Relaxed surfaces of Sc2ZrHf2Ge3 (Cmcm)

Miller indices refer to the conventional cell with roughly a = 13.8 Å, b = 8.0 Å, c = 5.6 Å. A slab's termination, or an adsorbate's site, needn't be the most stable one. Unless it was free, the lattice is the bulk crystal's, which may come from another functional.

A (001) slab (24 Ge, 16 Hf, 16 Sc and 8 Zr atoms), relaxed in r2SCAN:
64
Lattice="7.962 0 0 0.0758 13.7465 0 0 0 26.2541" pbc="T T F"
Sc 7.88 9.215 7.411
Sc 4.013 11.407 7.414
Ge 2.406 9.59 8.609
Ge 6.392 11.042 8.74
Ge 6.473 2.641 8.845
Ge 7.144 6.971 8.807
Ge 3.217 13.702 8.778
Ge 2.445 4.218 8.889
Hf 1 1.667 9.08
Zr 4.924 5.311 9.097
Hf 4.972 8.617 9.064
Zr 0.978 12.093 9.113
Hf 6.138 13.736 9.15
Hf 2.101 6.89 9.15
Sc 4.03 2.283 10.047
Sc 7.955 4.618 10.057
Sc 0.093 9.217 10.289
Sc 4.003 11.406 10.288
Hf 2.003 0.019 11.735
Zr 7.017 1.666 11.741
Ge 1.598 2.713 11.658
Ge 5.557 4.182 11.666
Ge 0.889 6.867 11.726
Hf 6.019 6.874 11.75
Ge 5.606 9.554 11.734
Ge 4.912 13.733 11.721
Hf 3.017 5.169 11.756
Zr 3.057 8.542 11.788
Ge 1.607 11.089 11.765
Hf 7.018 12.028 11.792
Sc 3.995 2.298 13.07
Sc 7.974 4.572 13.07
Sc 0.064 9.175 13.184
Sc 4.043 11.449 13.184
Ge 3.125 0.014 14.533
Hf 1.02 1.719 14.462
Ge 6.43 2.657 14.489
Ge 2.431 4.192 14.52
Zr 4.981 5.204 14.467
Hf 2.019 6.873 14.504
Ge 7.148 6.88 14.528
Hf 5.02 8.577 14.498
Zr 1.02 12.081 14.513
Hf 6.034 13.728 14.519
Ge 2.48 9.564 14.588
Ge 6.439 11.033 14.596
Sc 4.034 2.341 15.966
Sc 7.945 4.529 15.965
Sc 0.083 9.129 16.197
Sc 4.008 11.463 16.207
Hf 1.9 0.01 17.104
Zr 7.06 1.654 17.141
Hf 5.936 6.857 17.104
Hf 3.066 5.13 17.19
Zr 3.114 8.435 17.157
Hf 7.038 12.08 17.174
Ge 0.894 6.776 17.447
Ge 5.593 9.528 17.365
Ge 1.565 11.105 17.409
Ge 4.821 0.045 17.476
Ge 1.645 2.704 17.514
Ge 5.632 4.157 17.645
Sc 4.024 2.339 18.84
Sc 0.158 4.531 18.843

A (001) slab (12 Ge, 8 Hf, 8 Sc and 4 Zr atoms), relaxed in r2SCAN with the first 16 atoms held:
32
Lattice="7.924 0 0 3.962 6.9062 0 0 0 24.8474" pbc="T T F"
Zr 1.936 0 10.314
Ge 4.855 0 10.314
Hf 6.943 1.728 10.314
Ge 9.465 2.706 10.314
Ge 5.503 4.2 10.314
Hf 2.981 5.178 10.314
Sc 3.962 2.292 11.72
Sc 7.924 4.614 11.72
Ge 3.069 0 13.127
Zr 5.988 0 13.127
Hf 8.905 1.728 13.127
Ge 6.383 2.706 13.127
Ge 2.421 4.2 13.127
Hf 4.943 5.178 13.127
Sc 3.962 2.292 14.534
Sc 7.924 4.614 14.534
Ge 3.03 0 7.447
Ge 6.411 2.682 7.477
Ge 2.449 4.225 7.477
Zr 6.001 0 7.671
Hf 8.916 1.738 7.698
Hf 4.954 5.168 7.698
Sc 3.97 2.276 8.711
Sc 7.932 4.63 8.711
Zr 1.855 0 15.751
Hf 6.952 1.675 15.766
Hf 10.914 5.231 15.766
Ge 9.492 2.762 16.119
Ge 5.53 4.144 16.119
Ge 4.763 0 16.163
Sc 3.958 2.319 17.432
Sc 7.92 4.587 17.432

A (312) slab (30 Ge, 20 Hf, 20 Sc and 10 Zr atoms), relaxed in r2SCAN:
80
Lattice="9.7497 0 0 0.0619 13.7466 0 0 0 25.4875" pbc="T T F"
Ge 8.189 0.036 7.595
Zr 3.491 1.601 7.828
Sc 9.603 2.335 7.919
Ge 7.569 4.23 7.907
Ge 7.594 9.532 7.889
Sc 9.623 11.443 7.926
Hf 3.501 12.112 7.891
Sc 4.783 4.548 8.02
Sc 4.809 9.212 7.993
Ge 2.07 4.161 8.295
Ge 2.114 9.623 8.306
Hf 7.493 6.879 8.368
Hf 2.298 6.885 8.594
Ge 1.416 0.004 8.656
Zr 6.514 12.073 8.747
Hf 6.516 1.743 8.778
Ge 4.97 6.894 9.581
Hf 9.736 5.145 9.832
Zr 9.764 8.614 9.841
Ge 4.447 2.706 10.227
Ge 4.475 11.046 10.253
Hf 8.882 0.023 10.418
Sc 1.614 2.273 10.358
Sc 1.627 11.496 10.378
Hf 4.104 0.004 10.482
Sc 6.456 4.648 10.477
Sc 6.486 9.127 10.461
Ge 8.582 2.702 10.663
Ge 8.586 11.091 10.658
Hf 3.318 8.586 11.04
Zr 3.287 5.205 11.059
Ge 8.066 6.873 11.138
Ge 1.72 0.019 12.06
Zr 6.536 1.684 12.187
Hf 6.555 12.051 12.191
Ge 1.166 4.184 12.445
Ge 1.209 9.562 12.439
Sc 3.268 2.324 12.736
Sc 8.143 4.558 12.749
Hf 0.864 6.876 12.662
Sc 8.171 9.204 12.739
Hf 5.7 6.885 12.826
Sc 3.296 11.437 12.751
Ge 5.355 4.199 13.049
Ge 5.398 9.577 13.042
Hf 0.009 1.711 13.296
Zr 9.778 12.077 13.301
Ge 4.844 13.742 13.428
Ge 8.248 6.888 14.35
Hf 3.246 5.175 14.447
Zr 3.276 8.556 14.428
Ge 7.728 2.67 14.829
Ge 7.731 11.059 14.824
Hf 2.398 0.01 15.006
Sc 0.078 4.634 15.027
Sc 0.108 9.113 15.011
Sc 4.937 2.265 15.109
Sc 4.95 11.488 15.13
Hf 7.431 13.738 15.069
Ge 2.088 2.715 15.234
Ge 2.117 11.055 15.261
Zr 6.55 5.148 15.646
Hf 6.578 8.616 15.655
Ge 1.594 6.867 15.906
Zr 0.05 1.689 16.741
Hf 9.797 12.018 16.71
Ge 5.086 0.01 16.832
Hf 4.266 6.876 16.894
Hf 8.821 6.882 17.119
Ge 4.45 4.138 17.182
Ge 4.494 9.6 17.193
Sc 1.755 4.549 17.495
Sc 1.781 9.213 17.467
Hf 3.063 1.649 17.597
Sc 6.69 2.318 17.561
Ge 8.72 4.229 17.599
Ge 8.744 9.531 17.581
Sc 6.711 11.426 17.568
Zr 3.073 12.16 17.659
Ge 8.125 13.726 17.893

A (011) slab (30 Ge, 20 Hf, 20 Sc and 10 Zr atoms), relaxed in r2SCAN:
80
Lattice="9.7187 0 0 0 13.8124 0 0 0 25.436" pbc="T T F"
Ge 0.014 0 7.567
Hf 5.064 1.651 7.868
Sc 1.442 2.303 7.892
Ge 9.142 4.211 7.897
Ge 9.142 9.601 7.897
Sc 1.442 11.509 7.892
Hf 5.064 12.162 7.868
Sc 6.357 4.544 7.988
Sc 6.357 9.268 7.988
Ge 3.654 4.129 8.286
Zr 9.058 6.906 8.298
Ge 3.654 9.683 8.286
Zr 3.831 6.906 8.547
Ge 3.042 0 8.622
Hf 8.063 1.724 8.74
Hf 8.063 12.088 8.74
Ge 6.515 6.906 9.578
Hf 1.589 5.15 9.82
Hf 1.589 8.663 9.82
Ge 6.038 2.731 10.23
Ge 6.038 11.081 10.23
Zr 0.716 0 10.423
Sc 3.188 2.259 10.353
Sc 8.033 4.676 10.444
Sc 8.033 9.136 10.444
Sc 3.188 11.553 10.353
Zr 5.721 0 10.464
Ge 0.408 2.713 10.632
Ge 0.408 11.099 10.632
Hf 4.858 5.18 11.003
Hf 4.858 8.632 11.003
Ge 9.641 6.906 11.1
Ge 3.295 0 12.044
Hf 8.116 1.72 12.163
Hf 8.116 12.093 12.163
Ge 2.78 4.184 12.42
Ge 2.78 9.628 12.42
Zr 2.502 6.906 12.619
Sc 4.859 2.305 12.718
Sc 0 4.588 12.718
Sc 0 9.225 12.718
Sc 4.859 11.507 12.718
Zr 7.217 6.906 12.818
Ge 6.938 4.184 13.016
Ge 6.938 9.628 13.016
Hf 1.603 1.72 13.273
Hf 1.603 12.093 13.273
Ge 6.423 0 13.392
Ge 0.078 6.906 14.336
Hf 4.86 5.18 14.433
Hf 4.86 8.632 14.433
Ge 9.31 2.713 14.804
Ge 9.31 11.099 14.804
Zr 3.997 0 14.972
Zr 9.003 0 15.013
Sc 1.686 4.676 14.992
Sc 1.686 9.136 14.992
Sc 6.531 2.259 15.083
Sc 6.531 11.553 15.083
Ge 3.681 2.731 15.206
Ge 3.681 11.081 15.206
Hf 8.13 5.15 15.616
Hf 8.13 8.663 15.616
Ge 3.204 6.906 15.858
Hf 1.655 1.724 16.696
Hf 1.655 12.088 16.696
Ge 6.677 0 16.814
Zr 5.888 6.906 16.889
Ge 6.065 4.129 17.15
Zr 0.66 6.906 17.138
Ge 6.065 9.683 17.15
Sc 3.361 4.544 17.448
Sc 3.361 9.268 17.448
Sc 8.277 2.303 17.544
Ge 0.577 4.211 17.539
Ge 0.577 9.601 17.539
Sc 8.277 11.509 17.544
Hf 4.655 1.651 17.569
Hf 4.655 12.162 17.569
Ge 9.705 0 17.869

A (110) slab (12 Ge, 8 Hf, 8 Sc and 4 Zr atoms), relaxed in r2SCAN:
32
Lattice="5.6271 0 0 0 7.962 0 0 0 27.2401" pbc="T T F"
Ge 1.407 2.456 7.512
Ge 4.22 5.642 7.498
Sc 0.003 0.058 7.873
Sc 2.811 0.058 7.873
Zr 4.22 3.071 8.408
Hf 1.407 5.021 8.381
Ge 1.407 7.105 10.148
Ge 4.22 0.938 10.162
Hf 1.407 2.067 10.205
Hf 4.22 5.971 10.194
Hf 4.22 3.015 11.897
Zr 1.407 4.978 11.865
Sc 2.814 0.017 12.458
Sc 5.626 0.017 12.458
Ge 1.407 2.44 12.874
Ge 4.22 5.546 12.856
Ge 4.22 1.579 14.367
Ge 1.407 6.435 14.384
Sc 0.001 4.001 14.782
Sc 2.813 4.001 14.782
Hf 1.407 1.004 15.343
Zr 4.22 7.002 15.375
Hf 4.22 1.952 17.035
Hf 1.407 6.01 17.046
Ge 1.407 3.081 17.078
Ge 4.22 4.875 17.092
Zr 1.407 0.947 18.832
Hf 4.22 6.959 18.859
Sc 2.816 3.961 19.367
Sc 5.624 3.961 19.367
Ge 4.22 1.563 19.728
Ge 1.407 6.338 19.742
